Relaxed structures from a DFT study of a free-standing 0.65 nm thick (112) film of TaP (I41md); 6 atomic layers, unlike faces with the top one Ta-terminated

They can include metastable forms, forms that only their symmetry keeps from distorting, and reference structures, such as a clean host or a free molecule. Many lattices were held, and may come from another functional.

A film (6 P and 6 Ta atoms), relaxed in PBEsol:
12
Lattice="4.702 0 0 0 6.1641 0 0 0 19.7" pbc="T T F"
P 2.44 0.933 7.443
P 1.087 4.015 7.443
Ta 0.059 1.806 7.957
Ta 3.468 4.888 7.957
P 0.027 0.018 9.606
P 3.5 3.1 9.606
Ta 2.387 0.886 10.071
Ta 1.14 3.968 10.071
P 1.203 2.174 12.039
Ta 3.587 3.073 11.984
P 2.323 5.256 12.039
Ta 4.641 6.155 11.984

A film (6 P and 6 Ta atoms), relaxed in r2SCAN:
12
Lattice="4.702 0 0 0 6.1641 0 0 0 19.7" pbc="T T F"
P 2.462 0.931 7.406
P 1.064 4.013 7.406
Ta 0.066 1.807 7.95
Ta 3.46 4.89 7.95
P 0.02 0.021 9.606
P 3.506 3.103 9.606
Ta 2.386 0.891 10.072
Ta 1.141 3.973 10.072
Ta 3.572 3.062 11.986
Ta 4.656 6.144 11.986
P 1.188 2.177 12.08
P 2.338 5.259 12.08

A film (6 P and 6 Ta atoms, net moment 3.4 μB), relaxed in r2SCAN:
12
Lattice="4.702 0 0 0 6.1641 0 0 0 19.7" pbc="T T F"
P 2.471 0.948 7.402
P 1.056 4.031 7.402
Ta 0.084 1.801 7.955
Ta 3.442 4.883 7.955
P 3.511 3.075 9.627
P 0.015 6.157 9.627
Ta 2.364 0.876 10.053
Ta 1.162 3.958 10.053
Ta 4.66 0.001 12.013
Ta 3.568 3.083 12.013
P 1.202 2.188 12.05
P 2.324 5.27 12.05
